Relaxed surfaces of Ca2Te3La2Li12 (P4/nmm)

Miller indices refer to the conventional cell with roughly a = 4.6 Å, c = 47.8 Å. A slab's termination, or an adsorbate's site, needn't be the most stable one. Unless it was free, the lattice is the bulk crystal's, which may come from another functional.

A (001) slab (4 Ca, 4 La, 24 Li and 6 Te atoms), relaxed in r2SCAN with the first 30 atoms held:
38
Lattice="4.5561 0 0 0 4.5561 0 0 0 60.7889" pbc="T T F"
Li 3.417 3.417 12.636
Li 1.139 1.139 12.658
Li 3.417 1.139 14.679
Li 1.139 3.417 14.679
Li 1.139 1.139 16.723
Li 3.417 3.417 16.697
Li 3.417 1.139 18.732
Li 1.139 3.417 18.732
Li 1.139 1.139 20.79
Li 3.417 3.417 20.763
Li 3.417 1.139 22.821
Li 1.139 3.417 22.821
Li 3.417 3.417 24.83
Li 1.139 1.139 24.856
Li 3.417 1.139 26.874
Li 1.139 3.417 26.874
Li 1.139 1.139 28.917
Li 3.417 3.417 28.895
Li 3.417 1.139 30.919
Li 1.139 3.417 30.919
Li 1.139 1.139 32.861
Ca 3.417 3.417 33.733
La 1.139 1.139 36.775
Te 3.417 3.417 36.814
La 3.417 3.417 39.999
Te 1.139 1.139 40.079
Ca 1.139 1.139 43.27
Te 3.417 3.417 43.299
Te 1.139 1.139 46.444
Ca 3.417 3.417 46.473
Ca 1.139 1.139 7.883
Li 3.417 3.417 8.783
Li 3.417 1.139 10.636
Li 1.139 3.417 10.636
Te 3.417 3.417 49.557
La 1.139 1.139 49.883
La 3.417 3.417 52.713
Te 1.139 1.139 53.22

A (001) slab (4 Ca, 4 La, 24 Li and 6 Te atoms), relaxed in r2SCAN with the first 30 atoms held:
38
Lattice="4.5561 0 0 0 4.5561 0 0 0 60.639" pbc="T T F"
Ca 1.139 1.139 14.166
Li 3.417 3.417 15.038
Li 3.417 1.139 16.979
Li 1.139 3.417 16.979
Li 1.139 1.139 19.003
Li 3.417 3.417 18.982
Li 3.417 1.139 21.025
Li 1.139 3.417 21.025
Li 3.417 3.417 23.043
Li 1.139 1.139 23.069
Li 3.417 1.139 25.078
Li 1.139 3.417 25.078
Li 1.139 1.139 27.136
Li 3.417 3.417 27.109
Li 3.417 1.139 29.167
Li 1.139 3.417 29.167
Li 1.139 1.139 31.202
Li 3.417 3.417 31.176
Li 3.417 1.139 33.22
Li 1.139 3.417 33.22
Li 3.417 3.417 35.241
Li 1.139 1.139 35.263
Li 3.417 1.139 37.265
Li 1.139 3.417 37.265
Li 1.139 1.139 39.207
Ca 3.417 3.417 40.079
La 1.139 1.139 43.12
Te 3.417 3.417 43.159
La 3.417 3.417 46.345
Te 1.139 1.139 46.425
Te 3.417 3.417 7.503
La 1.139 1.139 7.976
La 3.417 3.417 10.81
Te 1.139 1.139 11.107
Te 3.417 3.417 49.624
Ca 1.139 1.139 49.669
Ca 3.417 3.417 52.708
Te 1.139 1.139 52.886
